Relaxed surfaces of MnZnS2 (Pna21)

Miller indices refer to the conventional cell with roughly a = 6.8 Å, b = 7.8 Å, c = 6.4 Å. A slab's termination, or an adsorbate's site, needn't be the most stable one. Unless it was free, the lattice is the bulk crystal's, which may come from another functional.

A (010) slab (8 Mn, 16 S and 8 Zn atoms), relaxed in r2SCAN:
32
Lattice="6.3367 0 0 0 6.6767 0 0 0 27.9328" pbc="T T F"
S 2.448 3.844 7.03
S 5.525 6.253 7.088
Mn 0.237 4.223 7.609
Zn 3.407 5.78 7.635
Zn 6.283 0.531 9.039
Mn 3.118 2.776 9.039
S 2.312 0.513 9.088
S 5.535 2.752 9.17
S 5.538 6.094 10.997
S 2.308 3.857 11.064
Zn 6.298 3.876 11.085
Mn 3.131 6.118 11.091
S 2.36 0.598 13.047
Mn 6.295 0.562 12.971
Zn 3.126 2.81 12.98
S 5.469 2.816 12.98
S 2.36 3.937 14.886
Mn 6.294 3.9 14.962
Zn 3.126 6.148 14.953
S 5.468 6.154 14.953
Zn 6.297 0.538 16.848
Mn 3.131 2.781 16.842
S 2.308 0.519 16.869
S 5.538 2.757 16.936
S 2.312 3.852 18.845
S 5.535 6.091 18.763
Zn 6.283 3.87 18.894
Mn 3.118 6.116 18.895
Mn 0.237 0.886 20.324
Zn 3.407 2.443 20.298
S 5.525 2.915 20.846
S 2.448 0.507 20.903

A (010) slab (8 Mn, 16 S and 8 Zn atoms), relaxed in r2SCAN:
32
Lattice="6.3367 0 0 0 6.6767 0 0 0 27.9265" pbc="T T F"
S 5.518 2.937 7.027
S 2.446 0.508 7.093
Mn 0.205 0.936 7.605
Zn 3.415 2.46 7.626
Zn 3.124 6.136 9.031
S 2.374 3.907 9.085
Mn 6.295 3.894 9.052
S 5.482 6.153 9.159
S 2.311 0.51 10.994
Zn 6.301 0.533 11.082
Mn 3.13 2.769 11.081
S 5.54 2.754 11.066
S 2.298 3.865 13.041
Zn 6.294 3.873 12.975
Mn 3.128 6.117 12.98
S 5.532 6.086 12.973
Mn 6.296 0.558 14.947
S 5.467 2.81 14.885
S 2.364 0.589 14.954
Zn 3.125 2.803 14.952
Mn 6.298 3.906 16.846
Zn 3.133 6.142 16.845
S 2.371 3.922 16.861
S 5.479 6.165 16.933
S 2.314 0.522 18.768
S 5.542 2.768 18.841
Zn 6.293 0.539 18.896
Mn 3.126 2.782 18.875
Zn 0.246 4.215 20.301
Mn 3.373 5.739 20.322
S 5.614 6.167 20.834
S 2.349 3.738 20.899

A (110) slab (12 Mn, 24 S and 12 Zn atoms), relaxed in r2SCAN with the first 20 atoms held:
48
Lattice="6.3367 0 0 0 10.2372 0 0 0 28.6811" pbc="T T F"
Zn 3.171 9.095 11.386
S 5.513 9.078 11.419
S 2.345 4.643 12.213
Zn 0.003 4.677 12.201
S 5.513 2.538 12.641
Zn 3.171 2.503 12.653
S 2.345 8.341 13.436
Zn 0.003 8.324 13.468
Mn 3.172 6.133 13.903
S 5.575 6.146 13.855
S 2.407 1.796 14.748
Mn 0.004 1.747 14.754
S 5.575 9.739 15.167
Mn 3.172 9.789 15.161
Mn 0.004 5.403 16.013
S 2.407 5.389 16.061
Zn 3.171 3.212 16.447
S 5.513 3.195 16.48
Zn 0.003 9.032 17.263
S 2.345 8.997 17.275
S 2.417 0.361 7.045
S 5.569 8.323 7.505
Zn 0.304 0.042 7.674
Zn 3.443 8.847 7.975
S 2.419 4.063 8.227
S 5.578 1.773 8.798
Mn 3.139 1.874 8.76
Zn 0.336 3.77 8.894
Mn 0.012 7.627 9.653
S 2.43 7.669 9.684
Mn 3.16 5.374 10.04
S 5.582 5.374 10.101
Mn 0.018 1.035 10.985
S 2.423 1.048 10.969
Zn 3.183 6.87 17.686
S 5.528 6.878 17.734
S 2.353 2.465 18.502
Zn 6.327 2.505 18.585
S 5.579 0.279 18.903
Mn 3.163 0.252 19.011
Mn 3.486 4.094 19.789
S 2.403 6.197 19.823
Mn 6.295 6.028 19.908
S 5.678 3.79 20.367
Mn 0.294 9.309 20.673
Zn 3.501 7.87 20.997
S 2.491 9.856 21.193
S 5.592 7.479 21.657

A (100) slab (8 Mn, 16 S and 8 Zn atoms), relaxed in r2SCAN:
32
Lattice="6.3367 0 0 0 7.7603 0 0 0 25.4736" pbc="T T F"
S 5.671 4.887 7.006
S 5.556 0.95 7.052
Zn 3.467 0.952 7.746
Mn 3.511 4.837 7.726
Zn 6.259 6.807 8.134
Mn 6.253 2.929 8.193
S 2.355 2.857 8.346
S 2.318 6.815 8.268
S 5.521 6.759 10.426
S 5.45 2.946 10.506
Zn 3.109 2.906 10.592
Mn 3.121 6.793 10.554
Mn 6.264 0.963 11.593
S 2.272 4.819 11.618
Zn 6.26 4.858 11.562
S 2.335 1.001 11.688
S 5.503 4.881 13.786
S 5.441 0.939 13.855
Zn 3.091 0.978 13.912
Mn 3.095 4.844 13.881
Mn 6.29 2.912 14.92
Zn 6.277 6.786 14.882
S 2.353 2.879 15.047
S 2.282 6.826 14.968
S 5.523 6.737 17.128
S 5.487 2.935 17.205
Zn 3.091 2.927 17.34
Mn 3.085 6.81 17.281
Mn 0.343 0.957 17.748
Zn 0.298 4.832 17.728
S 2.388 4.83 18.422
S 2.503 1.007 18.467

A (210) slab (16 Mn, 32 S and 16 Zn atoms), relaxed in r2SCAN with the first 24 atoms held:
64
Lattice="6.3367 0 0 0 16.8958 0 0 0 26.0959" pbc="T T F"
S 5.575 16.661 10.945
Mn 3.172 16.634 10.986
Zn 0.003 1.959 11.228
S 2.345 1.985 11.202
Zn 3.171 6.417 11.773
S 5.513 6.454 11.772
Zn 0.003 8.627 11.994
S 2.345 8.59 11.995
Zn 3.171 13.085 12.539
S 5.513 13.059 12.565
Mn 0.004 15.306 12.781
S 2.407 15.279 12.823
Mn 3.172 2.849 13.282
S 5.575 2.801 13.273
Mn 0.004 5.066 13.552
S 2.407 5.115 13.561
S 5.575 9.533 14.011
Mn 3.172 9.505 14.053
Zn 0.003 11.726 14.295
S 2.345 11.752 14.269
Zn 3.171 16.184 14.84
S 5.513 16.221 14.839
Zn 0.003 1.498 15.061
S 2.345 1.461 15.062
S 5.64 0.062 7.04
S 2.459 2.594 7.342
Mn 3.455 0.516 7.639
Mn 0.257 2.025 7.798
S 5.66 6.833 7.775
S 2.412 9.222 8.04
Mn 3.454 7.176 8.404
Zn 0.306 8.686 8.564
S 5.571 13.498 8.57
S 2.335 15.72 8.908
Zn 6.27 15.664 8.859
Zn 3.464 13.758 9.174
Zn 3.147 3.32 9.418
S 5.51 3.295 9.497
Mn 6.316 5.559 9.664
S 2.398 5.518 9.759
S 5.59 9.929 10.196
Mn 3.17 9.958 10.159
Mn 6.325 12.236 10.435
S 2.406 12.234 10.498
S 5.499 5.933 15.625
Zn 3.139 5.888 15.68
S 2.41 8.139 15.881
Mn 6.333 8.179 15.896
S 5.581 12.562 16.347
Mn 3.161 12.601 16.395
S 2.42 14.892 16.639
Mn 6.335 14.835 16.669
Zn 0.287 4.407 16.877
S 5.554 2.401 17.094
Mn 3.106 2.441 17.178
S 2.39 4.695 17.483
Zn 3.423 9.456 17.478
Zn 0.26 10.948 17.647
S 5.554 9 17.998
S 2.389 11.293 18.24
Zn 3.485 16.143 18.261
Mn 0.321 0.724 18.411
S 5.588 15.593 18.783
S 2.51 1.096 19.05

A (320) slab (24 Mn, 48 S and 24 Zn atoms), relaxed in r2SCAN:
96
Lattice="6.3367 0 0 0 26.8387 0 0 0 24.0257" pbc="T T F"
S 5.605 0.45 7.043
S 2.362 2.857 7.027
S 5.512 7.178 7.078
S 2.345 9.491 7.055
S 5.491 13.807 7.087
S 2.42 16.245 7.108
S 5.564 20.499 7.06
S 2.396 23.056 7.086
Zn 0.263 2.372 7.624
Zn 3.388 7.601 7.646
Zn 0.221 9.081 7.635
Zn 3.378 14.289 7.646
Mn 0.177 15.841 7.625
Mn 3.37 21.013 7.626
Mn 0.194 22.537 7.605
Mn 3.408 0.878 7.659
Mn 3.125 3.862 9.03
Mn 3.127 10.577 9.03
Zn 6.276 12.789 8.994
Zn 3.101 17.296 9.044
Zn 6.268 19.52 9.024
S 5.543 3.787 9.112
Mn 6.295 6.08 9.05
S 2.375 6.156 9.132
S 5.542 10.558 9.086
S 2.3 12.837 9.069
S 5.458 17.325 9.149
S 2.291 19.493 9.112
Zn 3.089 24.011 9.066
Mn 6.266 26.24 9.061
S 5.451 23.976 9.169
S 2.345 26.231 9.198
S 5.459 0.542 11.046
S 2.302 2.704 11.005
S 5.523 13.855 10.983
S 2.35 16.207 11.02
S 5.513 20.642 10.975
S 2.282 22.884 10.984
Zn 3.111 0.507 11.12
Zn 6.291 2.731 11.079
Zn 3.128 7.213 11.096
S 5.476 7.177 11.059
S 2.371 9.435 11.053
Mn 6.299 9.441 11.09
Mn 3.115 13.918 11.065
Mn 6.28 16.145 11.084
Mn 3.105 20.62 11.08
Zn 6.269 22.865 11.07
Mn 3.131 3.845 12.935
Zn 6.296 6.074 12.929
Zn 3.123 10.555 12.947
Zn 6.279 12.779 12.906
Mn 6.273 19.505 12.946
Mn 3.111 23.98 12.941
S 5.539 3.851 12.972
S 2.307 6.109 12.966
S 5.471 10.582 13.02
S 2.291 12.744 12.979
S 5.451 17.24 13.042
Zn 3.101 17.259 12.956
S 5.518 23.918 13.006
Mn 6.283 26.207 12.96
S 2.354 26.27 13.042
S 2.345 19.483 13.051
S 5.514 13.893 14.828
S 2.374 2.728 14.939
S 5.543 7.13 14.893
S 2.375 9.499 14.914
S 2.283 16.149 14.856
S 5.46 20.632 14.914
S 2.29 22.799 14.877
S 5.468 0.449 14.956
Zn 3.108 0.498 15.031
Mn 6.295 2.709 14.995
Mn 3.126 7.206 14.975
Mn 6.294 9.424 14.996
Mn 3.098 13.885 14.964
Zn 6.258 16.114 14.96
Zn 3.1 20.605 15.003
Zn 6.269 22.829 14.981
Zn 3.389 4.205 16.391
Zn 0.22 5.685 16.379
Zn 3.432 10.913 16.401
Mn 0.241 12.408 16.366
Mn 3.362 17.587 16.421
Mn 0.202 19.112 16.4
Mn 3.346 24.284 16.401
Zn 0.21 25.836 16.379
S 2.344 6.108 16.947
S 5.564 17.069 16.94
S 5.589 23.88 16.917
S 2.323 26.318 16.938
S 5.513 3.795 16.97
S 5.531 10.429 16.998
S 2.437 12.835 16.983
S 2.396 19.626 16.966

A (120) slab (16 Mn, 32 S and 16 Zn atoms), relaxed in r2SCAN:
64
Lattice="6.3367 0 0 0 15.4446 0 0 0 25.552" pbc="T T F"
S 2.497 3.896 7.036
S 2.393 11.536 7.04
S 2.384 15.429 6.999
S 2.496 7.721 7.08
Mn 0.33 3.81 7.723
Mn 0.288 7.731 7.708
Zn 0.31 11.579 7.746
Zn 0.317 15.396 7.746
Mn 3.078 1.914 8.188
Zn 3.098 5.798 8.191
Zn 3.08 9.659 8.177
Mn 3.091 13.505 8.19
S 5.476 9.704 8.309
S 5.526 13.491 8.304
S 5.517 1.837 8.356
S 5.49 5.764 8.363
S 2.289 1.861 10.512
S 2.302 5.757 10.451
S 2.35 9.678 10.467
S 2.348 13.503 10.537
Zn 6.285 1.884 10.599
Zn 6.297 5.748 10.58
Mn 6.289 9.627 10.593
Mn 6.283 13.49 10.62
Mn 3.106 3.825 11.619
S 5.515 3.821 11.642
Mn 3.1 7.699 11.6
Zn 3.089 11.571 11.618
Zn 3.094 15.426 11.632
S 5.442 0.01 11.69
S 5.508 7.643 11.694
S 5.437 11.551 11.738
S 2.269 11.539 13.815
S 2.34 0.003 13.858
S 2.347 3.824 13.91
Mn 6.274 3.82 13.934
S 2.274 7.636 13.863
Zn 6.262 7.664 13.921
Zn 6.257 11.519 13.935
Mn 6.269 15.391 13.952
Mn 3.115 9.6 14.933
Zn 3.129 1.897 14.973
Zn 3.117 5.762 14.953
S 5.457 5.784 15.04
S 5.517 9.587 15.016
Mn 3.12 13.463 14.959
S 5.47 1.888 15.101
S 5.519 13.412 15.086
S 2.322 1.881 17.189
S 2.348 5.808 17.196
S 2.358 9.6 17.249
S 2.307 13.386 17.243
Zn 6.266 1.847 17.362
Mn 6.246 5.732 17.364
Mn 6.26 9.585 17.363
Zn 6.248 13.431 17.376
Mn 3.498 3.835 17.829
Zn 3.485 7.694 17.806
Zn 3.478 11.511 17.807
Mn 3.456 15.359 17.845
S 5.666 3.749 18.516
S 5.561 11.554 18.512
S 5.664 15.369 18.473
S 5.552 7.661 18.554

A (110) slab (24 Mn, 48 S and 24 Zn atoms), relaxed in r2SCAN:
96
Lattice="6.3367 0 0 0 20.4745 0 0 0 29.9154" pbc="T T F"
S 2.363 0.353 7.039
S 5.517 18.549 7.503
Zn 0.253 0.03 7.68
Zn 3.394 19.083 7.976
S 2.362 4.051 8.232
S 2.379 14.289 8.247
S 5.626 11.925 8.71
S 5.523 1.749 8.815
Mn 3.086 1.866 8.756
Zn 0.294 3.738 8.92
Zn 0.278 13.925 8.915
Mn 3.424 12.453 9.222
S 2.468 7.726 9.539
Mn 6.295 17.835 9.645
S 2.375 17.922 9.692
Mn 3.066 5.473 9.99
Mn 3.134 15.651 10.029
S 5.506 5.337 10.111
Mn 0.28 7.432 10.134
S 5.552 15.588 10.115
Mn 6.301 11.277 10.888
S 2.357 1.04 10.964
Mn 6.286 1.007 11.005
S 2.38 11.257 11.002
Zn 3.127 9.028 11.304
S 5.487 9.068 11.41
Zn 3.111 19.339 11.414
S 5.46 19.273 11.421
S 2.291 4.658 12.169
S 2.315 14.876 12.187
Zn 6.304 14.912 12.238
Zn 6.287 4.66 12.25
Zn 3.095 2.514 12.621
S 5.482 12.758 12.631
S 5.446 2.527 12.653
Zn 3.133 12.73 12.665
S 2.311 8.349 13.412
Zn 6.307 8.342 13.481
Zn 6.284 18.55 13.48
S 2.29 18.574 13.451
Mn 3.118 6.135 13.871
S 5.527 6.158 13.865
Mn 3.125 16.359 13.888
S 5.529 16.373 13.88
S 2.349 1.808 14.732
S 2.363 12.026 14.749
Mn 6.286 1.728 14.759
Mn 6.295 11.994 14.759
S 5.531 9.745 15.166
Mn 3.126 9.778 15.157
Mn 3.117 20.043 15.156
S 5.518 19.963 15.184
S 2.36 5.398 16.036
Mn 6.293 5.411 16.027
Mn 6.286 15.636 16.045
S 2.359 15.613 16.05
Zn 3.115 3.221 16.435
Zn 3.139 13.429 16.435
S 5.458 3.197 16.464
S 5.479 13.422 16.503
S 2.314 9.013 17.285
Zn 6.302 9.041 17.251
S 2.278 19.244 17.263
Zn 6.263 19.257 17.295
Zn 3.136 6.859 17.678
S 5.483 6.895 17.728
Zn 3.119 17.11 17.665
S 5.46 17.113 17.747
Zn 6.279 2.432 18.501
S 2.292 2.498 18.495
S 2.319 12.703 18.505
Zn 6.296 12.743 18.612
Mn 3.117 0.289 18.91
S 5.548 10.514 18.913
S 5.525 0.256 18.951
Mn 3.132 10.494 19.027
S 2.384 6.182 19.8
Mn 3.448 14.339 19.783
S 2.338 16.433 19.804
Mn 6.302 6.119 19.886
Mn 6.235 16.298 19.926
S 5.543 3.849 20.223
Mn 3.127 3.936 20.271
S 5.636 14.045 20.377
Mn 0.256 9.318 20.694
Zn 3.446 7.846 21
Zn 3.462 18.033 20.996
S 2.354 20.022 21.101
S 2.458 9.845 21.206
Mn 6.254 19.905 21.159
S 5.547 7.481 21.668
S 5.53 17.72 21.683
Zn 0.225 2.687 21.94
Zn 3.421 1.267 22.236
S 2.348 3.222 22.412
S 5.531 0.943 22.876

A (210) slab (32 Mn, 64 S and 32 Zn atoms), relaxed in r2SCAN:
128
Lattice="6.3367 0 0 0 33.7916 0 0 0 26.834" pbc="T T F"
S 5.589 0.065 7.01
S 2.403 2.597 7.341
Mn 3.41 0.522 7.633
Mn 0.2 2.023 7.792
S 5.604 6.827 7.767
S 5.629 23.725 7.777
S 2.361 9.217 8.03
S 2.37 26.113 8.056
Mn 3.408 7.178 8.429
Mn 3.444 24.088 8.437
S 5.515 30.383 8.541
Zn 0.26 8.67 8.565
S 5.513 13.518 8.582
Zn 0.265 25.568 8.585
S 2.345 15.81 8.826
Zn 6.229 32.547 8.808
S 2.289 32.625 8.909
Zn 3.387 13.863 9.192
Zn 3.419 30.665 9.182
S 5.504 20.114 9.327
Zn 3.09 3.335 9.411
Zn 0.218 15.347 9.355
S 5.451 3.288 9.494
Mn 6.265 5.551 9.649
Mn 6.231 22.365 9.634
S 2.344 5.525 9.787
S 2.338 22.424 9.768
Zn 3.412 20.418 9.972
Mn 3.124 9.986 10.134
S 5.542 9.908 10.204
S 5.546 26.817 10.212
Mn 3.131 26.877 10.159
Mn 6.294 12.194 10.41
Mn 6.284 29.124 10.4
S 2.374 12.253 10.499
S 2.361 29.143 10.515
Mn 3.133 16.65 10.914
S 5.515 33.535 10.893
S 5.546 16.66 10.96
Mn 3.108 33.558 10.995
Zn 6.272 18.911 11.114
Zn 6.264 1.944 11.232
S 2.278 2.005 11.197
S 2.292 18.889 11.228
S 5.455 6.462 11.747
S 5.454 23.343 11.746
Zn 3.106 6.413 11.824
Zn 3.106 23.348 11.816
S 2.3 8.608 11.964
Zn 6.289 8.633 12.036
S 2.291 25.52 11.999
Zn 6.277 25.515 12.025
S 5.475 13.053 12.531
S 5.457 29.949 12.525
Zn 3.128 13.072 12.573
Zn 3.117 29.964 12.586
Mn 6.271 32.203 12.749
S 2.369 15.284 12.788
Mn 6.295 15.303 12.813
S 2.344 32.171 12.806
S 5.518 19.69 13.225
S 5.505 2.796 13.267
Mn 3.094 2.853 13.293
Mn 3.116 19.737 13.329
Mn 6.285 5.073 13.504
Mn 6.262 21.957 13.541
S 2.349 5.12 13.609
S 2.337 22.013 13.566
Mn 3.127 9.507 14.019
S 5.537 9.526 14.046
S 5.512 26.43 14.028
Mn 3.103 26.399 14.085
Zn 6.285 28.637 14.248
Zn 6.296 11.738 14.26
S 2.307 11.757 14.302
S 2.289 28.652 14.309
Zn 3.121 16.177 14.797
Zn 3.109 33.086 14.809
S 5.46 33.081 14.835
S 5.469 16.202 14.87
Zn 6.275 1.462 15.018
Zn 6.275 18.397 15.009
S 2.286 1.467 15.088
S 2.287 18.348 15.086
S 5.46 5.921 15.606
S 5.447 22.805 15.636
Zn 3.096 22.865 15.601
Zn 3.104 5.899 15.72
Mn 6.277 25.043 15.839
S 2.378 8.15 15.873
Mn 6.302 8.16 15.919
S 2.347 25.066 15.941
S 5.543 12.557 16.334
S 5.529 29.458 16.319
Mn 3.126 12.616 16.423
Mn 3.116 29.478 16.434
S 2.374 14.902 16.629
S 2.378 31.784 16.622
Mn 6.293 14.823 16.699
Mn 6.3 31.724 16.675
Zn 0.245 4.392 16.861
S 5.513 19.284 17.046
S 5.507 2.386 17.065
Mn 3.063 2.445 17.199
Mn 3.097 19.259 17.184
S 2.283 21.521 17.34
Zn 6.259 21.474 17.422
S 2.337 4.696 17.506
Zn 3.387 9.463 17.478
Zn 0.219 10.947 17.641
Zn 0.251 27.937 17.652
S 5.457 25.976 17.925
S 5.514 8.999 18.007
Zn 3.061 26.054 18.026
Zn 3.434 33.034 18.249
S 2.346 11.291 18.251
Zn 3.43 16.139 18.267
S 2.346 28.219 18.293
Mn 0.276 0.723 18.396
Mn 0.242 17.632 18.404
S 5.531 15.593 18.803
S 5.539 32.489 18.778
Mn 3.369 22.787 19.042
S 2.461 1.085 19.057
S 2.437 17.982 19.067
Mn 0.242 24.288 19.201
S 5.571 22.213 19.492
S 2.421 24.744 19.824
